Relaxed structures from a DFT study of a free-standing (110) film of 8 cation layers cut from polar orthorhombic (Pca21) HfO2; polar axis c, with 3 HF taken up on each face per 36 Å² cell

They can include metastable forms, forms that only their symmetry keeps from distorting, and reference structures, such as a clean host or a free molecule. Many lattices were held, and may come from another functional. Learned potentials proposed many of the starting structures, and made any amorphous part.

A film (6 F, 6 H, 16 Hf and 32 O atoms), relaxed in r2SCAN+rVV10:
60
Lattice="5.0381 0 0 0 7.2419 0 0 0 30.6" pbc="T T F"
H 0.215 2.029 7.021
F 0.81 0.258 7.308
O 4.99 2.924 7.309
H 3.996 2.924 7.373
F 2.471 3.083 7.427
H 4.404 5.333 7.902
O 4.975 5.266 8.677
F 3.156 0.727 8.803
Hf 1.295 3.534 8.963
O 2.395 5.338 9.081
Hf 1.273 7.025 9.147
O 0.632 1.708 9.661
O 3.076 3.165 10.072
Hf 3.74 5.153 10.601
Hf 3.839 1.444 10.735
O 0.009 6.801 10.835
O 0.507 4.075 10.905
O 2.544 7.044 10.988
O 0.001 1.741 12.384
O 3.027 4.635 12.409
O 2.524 1.904 12.52
Hf 1.27 0.049 12.63
Hf 1.237 3.56 12.738
O 0.53 5.5 13.249
O 3.063 6.991 13.724
Hf 3.763 1.696 14.224
Hf 3.764 5.194 14.347
O 5.022 3.369 14.46
O 0.549 0.634 14.556
O 2.501 3.504 14.6
O 3.068 1.149 16.041
O 5.02 5.521 15.998
O 2.503 5.655 16.136
Hf 1.245 3.83 16.25
Hf 1.244 0.087 16.372
O 0.543 2.034 16.873
O 3.05 3.525 17.346
Hf 3.756 5.465 17.859
Hf 3.789 1.734 17.968
O 0.005 7.121 18.076
O 2.521 0.041 18.214
O 0.508 4.39 18.188
O 0.025 1.981 19.61
O 3.027 4.949 19.693
O 2.528 2.223 19.76
Hf 1.32 0.338 19.862
Hf 1.222 3.872 19.996
O 0.557 5.86 20.524
O 3.15 0.075 20.937
Hf 3.792 1.999 21.449
O 4.914 3.686 21.516
Hf 3.814 5.49 21.635
F 0.639 1.057 21.793
O 2.457 3.757 21.922
H 1.884 3.691 22.696
F 4.992 5.943 23.168
H 1.48 6.103 23.226
F 3.341 1.523 23.291
O 2.473 6.1 23.29
H 2.739 6.995 23.579

A film (6 F, 6 H, 16 Hf and 32 O atoms), relaxed in r2SCAN+rVV10:
60
Lattice="5.0381 0 0 0 7.2419 0 0 0 30.7" pbc="T T F"
H 2.095 2.028 7.022
F 1.119 0.285 7.368
O 2.444 2.851 7.406
H 3.432 2.802 7.469
F 4.972 3.155 7.617
H 4.43 5.37 8.016
O 4.978 5.392 8.81
F 3.244 0.692 8.922
Hf 1.242 3.568 9.087
O 2.401 5.321 9.145
Hf 1.301 7.047 9.25
O 0.653 1.709 9.768
O 3.089 3.17 10.141
Hf 3.733 5.173 10.687
Hf 3.849 1.456 10.832
O 0.502 4.084 10.997
O 0.014 6.814 10.973
O 2.543 7.041 11.072
O 0.007 1.762 12.486
O 3.032 4.635 12.499
O 2.527 1.905 12.61
Hf 1.265 0.055 12.723
Hf 1.241 3.564 12.843
O 0.542 5.499 13.355
O 3.07 6.994 13.811
Hf 3.763 1.698 14.318
Hf 3.766 5.198 14.439
O 0.55 0.636 14.65
O 5.022 3.372 14.563
O 2.501 3.506 14.691
O 3.069 1.15 16.136
O 5.019 5.525 16.095
O 2.502 5.658 16.23
Hf 1.244 3.834 16.346
Hf 1.244 0.09 16.468
O 0.544 2.036 16.969
O 3.05 3.527 17.441
Hf 3.755 5.467 17.954
Hf 3.789 1.736 18.063
O 0.004 7.123 18.173
O 2.52 0.044 18.309
O 0.507 4.392 18.284
O 0.023 1.983 19.706
O 3.026 4.952 19.789
O 2.527 2.225 19.857
Hf 1.319 0.341 19.958
Hf 1.221 3.875 20.092
O 0.556 5.862 20.62
O 3.148 0.077 21.034
Hf 3.791 2.001 21.546
O 4.913 3.688 21.612
Hf 3.814 5.492 21.732
F 0.637 1.059 21.89
O 2.456 3.761 22.018
H 1.882 3.694 22.792
F 4.993 5.943 23.265
H 1.48 6.105 23.325
F 3.339 1.526 23.389
O 2.474 6.102 23.389
H 2.739 6.996 23.678

A film (6 F, 6 H, 16 Hf and 32 O atoms), relaxed in r2SCAN+rVV10:
60
Lattice="5.0381 0 0 0 7.2419 0 0 0 30.8" pbc="T T F"
H 2.096 2.031 7.024
F 1.11 0.278 7.375
O 2.446 2.851 7.412
H 3.434 2.8 7.475
F 4.975 3.152 7.621
H 4.429 5.365 8.023
O 4.976 5.386 8.818
F 3.24 0.689 8.928
Hf 1.242 3.564 9.094
O 2.4 5.318 9.151
Hf 1.299 7.043 9.256
O 0.652 1.706 9.775
O 3.089 3.167 10.148
Hf 3.732 5.17 10.694
Hf 3.847 1.452 10.839
O 0.502 4.081 11.004
O 0.012 6.811 10.98
O 2.542 7.037 11.079
O 0.005 1.76 12.493
O 3.032 4.631 12.507
O 2.525 1.901 12.615
Hf 1.264 0.053 12.73
Hf 1.24 3.561 12.851
O 0.542 5.496 13.364
O 3.071 6.991 13.816
Hf 3.762 1.695 14.325
Hf 3.764 5.194 14.445
O 5.021 3.369 14.573
O 0.551 0.636 14.658
O 2.499 3.5 14.697
O 3.07 1.147 16.144
O 5.017 5.525 16.105
O 2.502 5.655 16.228
Hf 1.245 3.83 16.356
Hf 1.244 0.088 16.477
O 0.552 2.034 16.984
O 3.062 3.529 17.436
Hf 3.758 5.464 17.95
Hf 3.783 1.73 18.072
O 0.006 7.123 18.186
O 2.524 0.023 18.309
O 0.513 4.394 18.295
O 0.022 1.988 19.723
O 2.531 2.214 19.82
O 3.02 4.944 19.797
Hf 1.327 0.33 19.962
Hf 1.212 3.856 20.107
O 0.568 5.858 20.653
O 3.17 0.077 21.025
Hf 3.816 1.982 21.545
O 4.917 3.707 21.65
Hf 3.76 5.461 21.707
F 0.72 1.094 21.873
O 2.456 3.638 21.984
H 1.909 3.659 22.779
F 2.453 5.873 23.179
H 0.913 6.225 23.326
F 3.629 1.505 23.426
O 4.963 6.175 23.389
H 4.613 6.996 23.776
